Relaxed surfaces of Fr2Si4O9 (C2/m)

Miller indices refer to the conventional cell with roughly a = 13.9 Å, b = 8.2 Å, c = 9.7 Å, beta = 108.0°. A slab's termination, or an adsorbate's site, needn't be the most stable one. Unless it was free, the lattice is the bulk crystal's, which may come from another functional.

A (001) slab (8 Fr, 36 O and 16 Si atoms), relaxed in r2SCAN:
60
Lattice="8.1435 0 0 3.9141 7.1412 0 0 0 33.3272" pbc="T T F"
Fr 1.752 1.038 7.842
O 7.177 1.431 8.442
O 4.705 5.605 8.442
Fr 9.912 5.87 8.999
O 5.99 3.548 9.606
Si 6.938 2.249 9.747
Si 5.307 5.003 9.747
O 8.356 2.785 10.442
O 6.458 5.989 10.442
O 6.244 1.294 10.915
O 4.136 4.853 10.915
O 1.819 1.077 11.616
Si 9.162 2.471 11.803
Si 6.571 6.847 11.803
O 4.227 0.062 12.002
O 2.086 3.677 12.002
Si 5.292 1.267 12.204
Si 3.655 4.031 12.204
O 4.487 2.658 12.394
O 8.219 2.45 13.104
O 6.099 6.029 13.104
O 6.111 0.945 13.553
O 3.766 4.905 13.553
Si 7.51 1.501 14.265
Si 4.926 5.865 14.265
O 0.318 0.188 14.417
Fr 8.678 5.14 15.048
O 7.248 2.248 15.61
O 5.455 5.276 15.61
Fr 4.05 2.398 15.779
Fr 11.648 6.899 17.548
O 10.243 4.022 17.717
O 8.45 7.049 17.717
Fr 7.02 4.158 18.279
O 3.323 1.968 18.91
Si 4.274 0.655 19.062
Si 2.629 3.433 19.062
O 5.673 1.211 19.775
O 3.789 4.393 19.775
O 9.599 3.268 20.223
O 7.48 6.847 20.223
O 11.211 6.64 20.933
Si 6.492 0.889 21.123
Si 3.9 5.266 21.123
O 7.557 2.095 21.325
O 5.469 5.62 21.325
Si 9.127 2.451 21.524
Si 6.536 6.826 21.524
O 1.822 1.079 21.711
O 5.54 0.862 22.413
O 3.419 4.444 22.413
O 9.24 3.309 22.885
O 7.343 6.512 22.885
Si 10.391 4.295 23.58
Si 8.761 7.048 23.58
O 9.708 5.75 23.721
Fr 5.787 3.427 24.328
O 4.607 0.725 24.885
O 2.85 3.692 24.885
Fr 1.888 1.118 25.485
